Relaxed structures from a DFT study of the step SiH3Cl(g) → SiH3* + Cl* (at the two atoms of one dimer (bare Ge and bare Ge)) on otherwise H-covered Si(001)-2×1

They can include metastable forms, forms that only their symmetry keeps from distorting, and reference structures, such as a clean host or a free molecule. Many lattices were held, and may come from another functional. Learned potentials proposed many of the starting structures, and made any amorphous part.

A slab (1 Cl, 2 Ge, 49 H and 111 Si atoms), relaxed in r2SCAN+rVV10 with the first 64 atoms held:
163
Lattice="15.3748 0 0 0 15.3748 0 0 0 22" pbc="T T F"
H 1.922 0.789 4.75
H 5.766 0.789 4.75
H 9.609 0.789 4.75
H 13.453 0.789 4.75
H 1.922 3.055 4.75
H 5.766 3.055 4.75
H 9.609 3.055 4.75
H 13.453 3.055 4.75
H 1.922 4.633 4.75
H 5.766 4.633 4.75
H 9.609 4.633 4.75
H 13.453 4.633 4.75
H 1.922 6.899 4.75
H 5.766 6.899 4.75
H 9.609 6.899 4.75
H 13.453 6.899 4.75
H 1.922 8.476 4.75
H 5.766 8.476 4.75
H 9.609 8.476 4.75
H 13.453 8.476 4.75
H 1.922 10.742 4.75
H 5.766 10.742 4.75
H 9.609 10.742 4.75
H 13.453 10.742 4.75
H 1.922 12.32 4.75
H 5.766 12.32 4.75
H 9.609 12.32 4.75
H 13.453 12.32 4.75
H 1.922 14.586 4.75
H 5.766 14.586 4.75
H 9.609 14.586 4.75
H 13.453 14.586 4.75
Si 1.922 1.922 5.718
Si 5.766 1.922 5.718
Si 9.609 1.922 5.718
Si 13.453 1.922 5.718
Si 1.922 5.766 5.718
Si 5.766 5.766 5.718
Si 9.609 5.766 5.718
Si 13.453 5.766 5.718
Si 1.922 9.609 5.718
Si 5.766 9.609 5.718
Si 9.609 9.609 5.718
Si 13.453 9.609 5.718
Si 1.922 13.453 5.718
Si 5.766 13.453 5.718
Si 9.609 13.453 5.718
Si 13.453 13.453 5.718
Si 0 1.922 7.077
Si 3.844 1.922 7.077
Si 7.687 1.922 7.077
Si 11.531 1.922 7.077
Si 0 5.766 7.077
Si 3.844 5.766 7.077
Si 7.687 5.766 7.077
Si 11.531 5.766 7.077
Si 0 9.609 7.077
Si 3.844 9.609 7.077
Si 7.687 9.609 7.077
Si 11.531 9.609 7.077
Si 0 13.453 7.077
Si 3.844 13.453 7.077
Si 7.687 13.453 7.077
Si 11.531 13.453 7.077
Si 3.876 0 8.434
Si 7.654 0 8.433
Si 11.565 0 8.433
Si 15.343 0 8.433
Si 3.874 3.843 8.431
Si 7.654 3.844 8.433
Si 11.564 3.843 8.433
Si 15.343 3.843 8.432
Si 3.876 7.687 8.435
Si 7.656 7.687 8.435
Si 11.563 7.687 8.436
Si 15.342 7.687 8.435
Si 3.874 11.532 8.431
Si 7.654 11.531 8.434
Si 11.564 11.531 8.433
Si 15.343 11.532 8.432
Si 1.922 0 9.707
Si 9.61 0 9.705
Si 1.921 3.844 9.708
Si 9.609 3.843 9.706
Si 1.922 7.687 9.708
Si 9.609 7.687 9.712
Si 1.922 11.531 9.708
Si 9.61 11.532 9.706
Si 5.765 0 9.875
Si 13.454 0 9.873
Si 5.762 3.84 9.87
Si 13.455 3.841 9.871
Si 5.767 7.687 9.876
Si 13.452 7.687 9.877
Si 5.762 11.535 9.87
Si 13.455 11.534 9.871
Si 1.922 1.922 11.021
Si 9.609 1.921 11.02
Si 1.922 5.766 11.023
Si 9.613 5.764 11.025
Si 1.922 9.609 11.023
Si 9.613 9.611 11.025
Si 1.922 13.453 11.021
Si 9.61 13.454 11.02
Si 5.764 1.921 11.276
Si 13.455 1.921 11.275
Si 5.754 5.759 11.271
Si 13.458 5.76 11.273
Si 5.754 9.615 11.271
Si 13.458 9.615 11.273
Si 5.764 13.454 11.276
Si 13.455 13.454 11.275
Si 0.11 1.922 12.514
Si 3.733 1.922 12.515
Si 7.798 1.916 12.513
Si 11.423 1.917 12.511
Si 7.785 5.714 12.499
Si 11.43 5.743 12.509
Si 0.111 5.764 12.516
Si 3.731 5.766 12.52
Si 0.111 9.61 12.516
Si 3.731 9.609 12.52
Si 11.431 9.632 12.51
Si 7.785 9.661 12.499
Si 0.11 13.453 12.514
Si 3.733 13.453 12.515
Si 7.798 13.459 12.513
Si 11.423 13.458 12.511
Si 0.718 0 13.732
Si 3.126 0 13.732
Si 8.406 0 13.732
Si 10.813 0 13.731
Si 0.718 3.843 13.734
Si 3.125 3.843 13.736
Si 8.409 3.824 13.744
Si 10.817 3.831 13.736
Si 0.718 7.687 13.733
Si 3.127 7.687 13.74
Ge 8.403 7.688 13.708
Si 0.718 11.532 13.734
Si 3.125 11.532 13.736
Si 10.817 11.544 13.736
Si 8.409 11.551 13.744
Ge 10.908 7.687 13.81
H 0.183 0 15.125
H 3.66 0 15.126
H 7.87 0 15.125
H 11.351 0 15.124
H 0.18 3.843 15.126
H 3.66 3.842 15.128
H 7.866 3.833 15.133
H 11.356 3.832 15.128
H 0.178 7.687 15.125
H 3.659 7.688 15.133
H 0.18 11.531 15.126
H 3.661 11.534 15.128
H 7.866 11.541 15.132
H 11.356 11.544 15.128
Cl 7.535 7.688 15.726
Si 11.771 7.685 16.027
H 12.634 6.491 16.208
H 12.587 8.908 16.231
H 10.663 7.654 17.009

A slab (1 Cl, 2 Ge, 49 H and 111 Si atoms), relaxed in rev-vdW-DF2 with the first 64 atoms held:
163
Lattice="15.3748 0 0 0 15.3748 0 0 0 22" pbc="T T F"
H 1.922 0.789 4.75
H 5.766 0.789 4.75
H 9.609 0.789 4.75
H 13.453 0.789 4.75
H 1.922 3.055 4.75
H 5.766 3.055 4.75
H 9.609 3.055 4.75
H 13.453 3.055 4.75
H 1.922 4.633 4.75
H 5.766 4.633 4.75
H 9.609 4.633 4.75
H 13.453 4.633 4.75
H 1.922 6.899 4.75
H 5.766 6.899 4.75
H 9.609 6.899 4.75
H 13.453 6.899 4.75
H 1.922 8.476 4.75
H 5.766 8.476 4.75
H 9.609 8.476 4.75
H 13.453 8.476 4.75
H 1.922 10.742 4.75
H 5.766 10.742 4.75
H 9.609 10.742 4.75
H 13.453 10.742 4.75
H 1.922 12.32 4.75
H 5.766 12.32 4.75
H 9.609 12.32 4.75
H 13.453 12.32 4.75
H 1.922 14.586 4.75
H 5.766 14.586 4.75
H 9.609 14.586 4.75
H 13.453 14.586 4.75
Si 1.922 1.922 5.718
Si 5.766 1.922 5.718
Si 9.609 1.922 5.718
Si 13.453 1.922 5.718
Si 1.922 5.766 5.718
Si 5.766 5.766 5.718
Si 9.609 5.766 5.718
Si 13.453 5.766 5.718
Si 1.922 9.609 5.718
Si 5.766 9.609 5.718
Si 9.609 9.609 5.718
Si 13.453 9.609 5.718
Si 1.922 13.453 5.718
Si 5.766 13.453 5.718
Si 9.609 13.453 5.718
Si 13.453 13.453 5.718
Si 0 1.922 7.077
Si 3.844 1.922 7.077
Si 7.687 1.922 7.077
Si 11.531 1.922 7.077
Si 0 5.766 7.077
Si 3.844 5.766 7.077
Si 7.687 5.766 7.077
Si 11.531 5.766 7.077
Si 0 9.609 7.077
Si 3.844 9.609 7.077
Si 7.687 9.609 7.077
Si 11.531 9.609 7.077
Si 0 13.453 7.077
Si 3.844 13.453 7.077
Si 7.687 13.453 7.077
Si 11.531 13.453 7.077
Si 3.876 0 8.445
Si 7.654 0 8.444
Si 11.565 0 8.444
Si 15.343 0 8.444
Si 3.873 3.842 8.442
Si 7.654 3.844 8.444
Si 11.564 3.843 8.444
Si 15.344 3.843 8.443
Si 3.876 7.687 8.446
Si 7.655 7.687 8.446
Si 11.563 7.687 8.447
Si 15.341 7.687 8.445
Si 3.873 11.532 8.442
Si 7.654 11.531 8.444
Si 11.564 11.531 8.444
Si 15.344 11.532 8.443
Si 1.922 0 9.729
Si 9.609 0 9.726
Si 1.921 3.844 9.729
Si 9.609 3.843 9.728
Si 1.921 7.687 9.73
Si 9.608 7.687 9.733
Si 1.921 11.531 9.729
Si 9.609 11.532 9.728
Si 5.765 0 9.894
Si 13.454 0 9.892
Si 5.76 3.839 9.888
Si 13.456 3.84 9.889
Si 5.767 7.687 9.895
Si 13.452 7.687 9.896
Si 5.761 11.536 9.888
Si 13.456 11.534 9.889
Si 1.921 1.922 11.054
Si 9.61 1.921 11.053
Si 1.922 5.766 11.056
Si 9.612 5.764 11.057
Si 1.922 9.609 11.056
Si 9.612 9.611 11.058
Si 1.922 13.453 11.054
Si 9.61 13.454 11.052
Si 5.764 1.921 11.304
Si 13.455 1.921 11.301
Si 5.752 5.758 11.297
Si 13.459 5.759 11.299
Si 5.752 9.616 11.297
Si 13.459 9.616 11.299
Si 5.764 13.454 11.304
Si 13.455 13.454 11.301
Si 7.779 5.709 12.538
Si 11.433 5.742 12.547
Si 11.434 9.633 12.548
Si 7.779 9.666 12.538
Si 0.107 1.922 12.555
Si 3.735 1.922 12.556
Si 7.795 1.916 12.553
Si 11.426 1.916 12.551
Si 0.108 5.765 12.557
Si 3.732 5.766 12.561
Si 0.108 9.61 12.557
Si 3.732 9.61 12.561
Si 0.107 13.453 12.555
Si 3.735 13.453 12.556
Si 7.795 13.459 12.553
Si 11.426 13.458 12.551
Si 0.713 0 13.785
Si 3.13 0 13.786
Si 8.402 0 13.785
Si 10.819 0 13.784
Si 0.712 3.843 13.788
Si 3.129 3.842 13.79
Si 8.406 3.822 13.798
Si 10.822 3.831 13.788
Si 0.714 7.687 13.787
Si 3.133 7.688 13.795
Ge 8.395 7.687 13.759
Si 0.712 11.532 13.788
Si 3.129 11.533 13.79
Si 10.823 11.544 13.788
Si 8.406 11.553 13.798
Ge 10.919 7.687 13.865
H 0.166 0 15.188
H 3.676 0 15.188
H 7.854 0 15.187
H 11.368 0 15.186
H 0.162 3.842 15.189
H 3.676 3.841 15.192
H 7.851 3.831 15.195
H 11.372 3.834 15.189
H 0.161 7.687 15.188
H 3.677 7.688 15.196
H 0.162 11.532 15.189
H 3.676 11.535 15.192
H 7.851 11.543 15.195
H 11.372 11.542 15.189
Cl 7.505 7.687 15.79
Si 11.82 7.683 16.084
H 12.696 6.481 16.247
H 12.64 8.918 16.276
H 10.719 7.645 17.092

A slab (1 Cl, 2 Ge, 49 H and 111 Si atoms), relaxed in PBEsol with the first 64 atoms held:
163
Lattice="15.3748 0 0 0 15.3748 0 0 0 22" pbc="T T F"
H 1.922 0.789 4.75
H 5.766 0.789 4.75
H 9.609 0.789 4.75
H 13.453 0.789 4.75
H 1.922 3.055 4.75
H 5.766 3.055 4.75
H 9.609 3.055 4.75
H 13.453 3.055 4.75
H 1.922 4.633 4.75
H 5.766 4.633 4.75
H 9.609 4.633 4.75
H 13.453 4.633 4.75
H 1.922 6.899 4.75
H 5.766 6.899 4.75
H 9.609 6.899 4.75
H 13.453 6.899 4.75
H 1.922 8.476 4.75
H 5.766 8.476 4.75
H 9.609 8.476 4.75
H 13.453 8.476 4.75
H 1.922 10.742 4.75
H 5.766 10.742 4.75
H 9.609 10.742 4.75
H 13.453 10.742 4.75
H 1.922 12.32 4.75
H 5.766 12.32 4.75
H 9.609 12.32 4.75
H 13.453 12.32 4.75
H 1.922 14.586 4.75
H 5.766 14.586 4.75
H 9.609 14.586 4.75
H 13.453 14.586 4.75
Si 1.922 1.922 5.718
Si 5.766 1.922 5.718
Si 9.609 1.922 5.718
Si 13.453 1.922 5.718
Si 1.922 5.766 5.718
Si 5.766 5.766 5.718
Si 9.609 5.766 5.718
Si 13.453 5.766 5.718
Si 1.922 9.609 5.718
Si 5.766 9.609 5.718
Si 9.609 9.609 5.718
Si 13.453 9.609 5.718
Si 1.922 13.453 5.718
Si 5.766 13.453 5.718
Si 9.609 13.453 5.718
Si 13.453 13.453 5.718
Si 0 1.922 7.077
Si 3.844 1.922 7.077
Si 7.687 1.922 7.077
Si 11.531 1.922 7.077
Si 0 5.766 7.077
Si 3.844 5.766 7.077
Si 7.687 5.766 7.077
Si 11.531 5.766 7.077
Si 0 9.609 7.077
Si 3.844 9.609 7.077
Si 7.687 9.609 7.077
Si 11.531 9.609 7.077
Si 0 13.453 7.077
Si 3.844 13.453 7.077
Si 7.687 13.453 7.077
Si 11.531 13.453 7.077
Si 3.879 0 8.433
Si 7.652 0 8.433
Si 11.567 0 8.433
Si 15.341 0 8.433
Si 3.876 3.842 8.431
Si 7.652 3.844 8.433
Si 11.566 3.844 8.433
Si 15.341 3.843 8.431
Si 3.878 7.687 8.434
Si 7.653 7.687 8.434
Si 11.565 7.687 8.435
Si 15.339 7.687 8.434
Si 3.876 11.532 8.431
Si 7.652 11.531 8.433
Si 11.566 11.531 8.433
Si 15.341 11.532 8.431
Si 1.922 0 9.705
Si 9.61 0 9.703
Si 1.921 3.844 9.705
Si 9.609 3.843 9.706
Si 1.921 7.687 9.706
Si 9.608 7.687 9.71
Si 1.921 11.531 9.705
Si 9.609 11.532 9.706
Si 5.765 0 9.875
Si 13.454 0 9.874
Si 5.762 3.839 9.871
Si 13.455 3.841 9.872
Si 5.767 7.687 9.877
Si 13.452 7.687 9.877
Si 5.762 11.535 9.871
Si 13.455 11.534 9.872
Si 1.922 1.922 11.021
Si 9.61 1.921 11.02
Si 1.922 5.765 11.022
Si 9.612 5.765 11.026
Si 1.922 9.609 11.021
Si 9.613 9.61 11.026
Si 1.922 13.453 11.021
Si 9.61 13.454 11.02
Si 5.765 1.921 11.275
Si 13.455 1.921 11.274
Si 5.754 5.759 11.269
Si 13.458 5.76 11.272
Si 5.754 9.616 11.269
Si 13.458 9.615 11.272
Si 5.765 13.454 11.275
Si 13.455 13.454 11.273
Si 0.11 1.922 12.512
Si 3.734 1.922 12.512
Si 7.797 1.915 12.51
Si 11.424 1.916 12.508
Si 7.783 5.713 12.499
Si 11.431 5.744 12.507
Si 0.11 5.764 12.512
Si 3.731 5.765 12.516
Si 0.11 9.61 12.512
Si 3.731 9.609 12.516
Si 11.432 9.631 12.508
Si 7.783 9.662 12.499
Si 0.11 13.453 12.512
Si 3.734 13.453 12.512
Si 7.797 13.46 12.51
Si 11.425 13.459 12.508
Si 0.722 0 13.726
Si 3.122 0 13.726
Si 8.411 0 13.726
Si 10.81 0 13.726
Si 0.722 3.843 13.727
Si 3.122 3.842 13.728
Si 8.415 3.821 13.737
Si 10.814 3.831 13.728
Si 0.723 7.687 13.725
Si 3.124 7.687 13.732
Ge 8.406 7.688 13.707
Si 0.722 11.532 13.726
Si 3.122 11.532 13.728
Si 10.815 11.544 13.728
Si 8.415 11.553 13.737
Ge 10.907 7.687 13.806
H 0.188 -0.001 15.134
H 3.656 0 15.134
H 7.875 0 15.133
H 11.347 0 15.133
H 0.186 3.842 15.134
H 3.656 3.842 15.136
H 7.872 3.831 15.141
H 11.352 3.834 15.135
H 0.182 7.687 15.132
H 3.658 7.688 15.139
H 0.186 11.531 15.134
H 3.656 11.533 15.136
H 7.873 11.543 15.14
H 11.352 11.543 15.135
Cl 7.575 7.687 15.74
Si 11.747 7.685 16.034
H 12.619 6.482 16.223
H 12.567 8.922 16.246
H 10.62 7.652 17.016
